Relaxed point defects in BiLa3S6 (P21/m)

Each is one defect in a periodic cell, named by the atoms that it adds and removes. Nearby atoms may have rearranged, and its site needn't be the most stable one. Unless it was free, the lattice is the bulk crystal's, which may come from another functional.

La in place of one S atom (Bi8La25S47, charge +4, atomic moments summing to 0.7 μB), loosely relaxed in r2SCAN:
80
Lattice="7.6629 -8.2231 0.0517 7.6629 8.2231 0.0517 0.0246 0 15.8059" pbc="T T T"
La 5.551 3.138 0.738
La 5.514 -5.054 0.765
La 5.55 -0.952 0.793
La 13.244 -0.971 0.825
S 8.547 -5.038 1.108
S 8.565 -0.96 1.133
S 8.603 3.14 1.112
S 8.565 7.244 1.118
S 3.79 -2.997 1.842
S 3.776 1.09 1.784
S 11.515 -3.017 1.855
S 11.5 1.055 1.852
La 8.713 -7.09 3.165
La 8.675 -3.016 3.267
La 8.677 1.054 3.254
La 8.76 5.14 3.253
S 6.404 -5.018 3.508
S 6.447 3.042 3.482
S 6.425 -1.013 3.581
S 14.26 -0.959 3.737
S 10.243 -5.1 4.567
S 10.288 -0.998 4.589
S 2.499 -0.916 4.691
La 12.461 1.033 4.685
La 4.773 1.069 4.719
S 10.35 3.049 4.675
La 4.851 5.115 4.728
La 4.819 -3.036 4.808
S 7.552 4.81 6.082
S 7.598 0.925 6.226
S 7.092 -6.415 6.32
S 7.761 -3.05 6.311
La 7.909 7.453 6.641
S 12.642 -0.995 6.923
S 4.686 3.078 6.926
S 5.089 -0.961 6.961
Bi 9.482 -5.071 7.248
Bi 9.286 -0.992 7.187
Bi 9.083 2.905 7.175
S 4.039 -4.212 7.78
Bi 3.016 -1.807 8.074
Bi 5.649 5.164 8.738
Bi 5.832 1.179 8.764
Bi 6.379 -3.016 8.856
S 2.764 0.969 8.929
S 10.486 1.031 8.933
Bi 13.434 1.152 8.899
S 10.443 -3.057 8.98
S 7.542 3.222 9.606
S 7.386 7.303 9.571
S 7.648 -0.812 9.711
S 7.588 -5.17 9.787
La 10.351 -0.948 11.144
La 10.375 3.106 11.066
La 10.347 -5.057 11.193
S 4.859 -2.945 11.201
La 2.73 -0.807 11.349
S 4.953 1.164 11.378
S 4.896 5.204 11.377
S 12.534 1.12 11.485
S 8.769 5.239 12.238
S 8.681 -7.081 12.409
S 8.718 -2.99 12.367
S 8.774 1.144 12.361
La 6.461 -5.02 12.686
La 6.536 -0.933 12.651
La 14.146 -0.945 12.708
La 6.553 3.178 12.655
S 3.725 -0.926 14.092
S 3.721 3.154 14.08
S 11.38 3.186 14.096
S 11.419 -0.968 14.158
S 6.606 -2.979 14.797
S 6.657 1.086 14.787
S 6.676 5.212 14.766
S 14.278 1.107 14.873
La 9.659 -3.005 15.14
La 1.962 1.123 15.111
La 9.676 1.099 15.136
La 9.647 5.205 15.121

Bi in place of one S atom (Bi9La24S47, charge -1), loosely relaxed in r2SCAN:
80
Lattice="7.6629 -8.2231 0.0517 7.6629 8.2231 0.0517 0.0246 0 15.8059" pbc="T T T"
La 5.619 -5.136 0.728
La 5.618 -1.035 0.753
La 13.28 -1.029 0.78
La 5.616 3.095 0.753
S 0.976 -1.037 1.024
S 8.64 -5.134 1.071
S 8.617 -1.031 1.126
S 8.62 3.087 1.124
S 3.886 -3.092 1.761
S 11.546 -3.075 1.812
S 3.891 1.029 1.752
S 11.542 1.029 1.807
La 1.159 1.03 3.081
La 8.75 -3.082 3.282
La 8.715 1.031 3.312
La 8.751 5.145 3.285
S 6.519 -5.115 3.491
S 6.508 -1.022 3.542
S 14.181 -1.048 3.545
S 6.509 3.083 3.54
S 10.378 -5.117 4.519
S 2.719 -1.043 4.469
S 10.301 -1.041 4.541
S 10.301 3.103 4.543
La 12.45 1.029 4.728
La 4.911 -3.101 4.803
La 4.911 5.154 4.802
La 4.924 1.029 4.851
Bi 7.684 -7.203 6.202
S 7.767 -3.081 6.304
S 7.775 1.028 6.299
S 7.766 5.14 6.311
S 4.899 -1.043 6.907
S 12.446 -0.999 6.925
S 12.451 3.05 6.927
S 4.896 3.098 6.908
Bi 9.459 -5.05 7.191
Bi 1.81 -1.113 7.161
Bi 9.42 -1.021 7.34
Bi 9.404 3.073 7.336
Bi 5.941 1.029 8.643
Bi 5.961 -3.115 8.666
Bi 13.643 1.036 8.685
Bi 5.968 5.176 8.659
S 2.902 1.019 8.952
S 10.571 -2.935 9.092
S 10.448 1.025 9.055
S 10.576 4.991 9.094
S 7.559 -1.044 9.621
S 7.564 3.1 9.617
S 7.587 -5.126 9.666
S 7.591 7.181 9.663
La 2.776 -1.042 11.02
La 10.439 -5.126 11.063
La 10.467 -0.999 11.175
La 10.468 3.053 11.177
S 5.032 -3.076 11.376
S 5.017 1.026 11.368
S 5.031 5.129 11.373
S 12.657 1.024 11.508
S 1.173 1.028 12.285
S 8.833 -3.084 12.375
S 8.794 1.028 12.401
S 8.831 5.132 12.374
La 6.599 -5.143 12.614
La 6.588 -1.028 12.623
La 6.583 3.08 12.623
La 14.262 -1.028 12.665
S 3.795 -1.038 14.065
S 3.79 3.093 14.069
S 11.45 -1.025 14.163
S 11.446 3.076 14.166
S 6.738 -7.196 14.788
S 6.714 -3.078 14.791
S 6.698 1.029 14.811
S 6.715 5.133 14.79
La 2.082 1.023 15.04
La 9.725 -3.078 15.148
La 9.726 5.134 15.146
La 9.703 1.023 15.179
